Crystal record: K5AgO2Po (P4/mmm)

The starting structure is a guess, made by putting other elements into another crystal's structure, with its cell estimated from like compounds, by learned potentials and a fit to DFT's volumes.

Structure relaxed by HSE06 in our DFT code. Also run on that structure: mBJ (VASP). Relaxed separately: r2SCAN (our DFT code) and the machine-learned potential PET-MAD-S 1.6.

Computing times, on virtual CPUs of a shared AMD EPYC server
Method | k-points | One run
HSE06 (our DFT code) | 5×5×3 | 91 s on 6 CPUs
r2SCAN (our DFT code) | 5×5×3 | 49 s on 1 CPU
mBJ (VASP) | 5×5×3 | not given
HISS (our DFT code) | 3×3×2 | 69 s on 2 CPUs
PET-MAD-S 1.6 | n/a | under 1 s on 1 CPU
One run is the wall time to compute the 9-atom cell from scratch, at fixed geometry with those k-points, plus any analysis of its bands, orbitals and charges, which differs between methods. Semilocal runs correct the energies, forces and stresses of HISS (our DFT code) for a coarse k-mesh, and a single run's time leaves them out.

Spin-orbit coupling splits the 6p bands of Po by 2 eV or more, so the gaps, masses and densities of states of a method without it are rough.

The crystal is tetragonal, P4/mmm (No. 123), with a = 5.422 Å, c = 9.455 Å. Its sites are O 2g (0, 0, 0.287); K 1a (0, 0, 0), 4i (0, 1/2, 0.259); Ag 1b (0, 0, 1/2); Po 1c (1/2, 1/2, 0).

Property | HSE06 | r2SCAN | PET-MAD-S 1.6 | mBJ
Band gap (eV) | 2.39 | 1.69 | n/a | 2.91
Formation energy (eV/atom) | −0.982 | −1.104 | n/a | n/a
Volume per atom (Å³) | 30.89 | 30.52 | 30.23 | n/a
Bulk modulus (GPa) | 22 | 23 | 23 | n/a
Harmonic-mean electron mass (m_e) | 0.480 | n/a | n/a | 0.604
Harmonic-mean hole mass (m_e) | 1.05 | 1.62 | n/a | n/a
Shear modulus (GPa) | 10 | 11 | 11 | n/a
Debye temperature from elasticity (K) | 188 | 194 | 190 | n/a
Highest TO phonon at Γ (cm⁻¹) | n/a | n/a | 534 | n/a

In HSE06 the gap is indirect. AK13 in the program VASP disagrees on the harmonic-mean electron mass, giving 1.105 m_e.

At 0 K, PBEsol in our DFT code finds no imaginary vibration at the zone centre.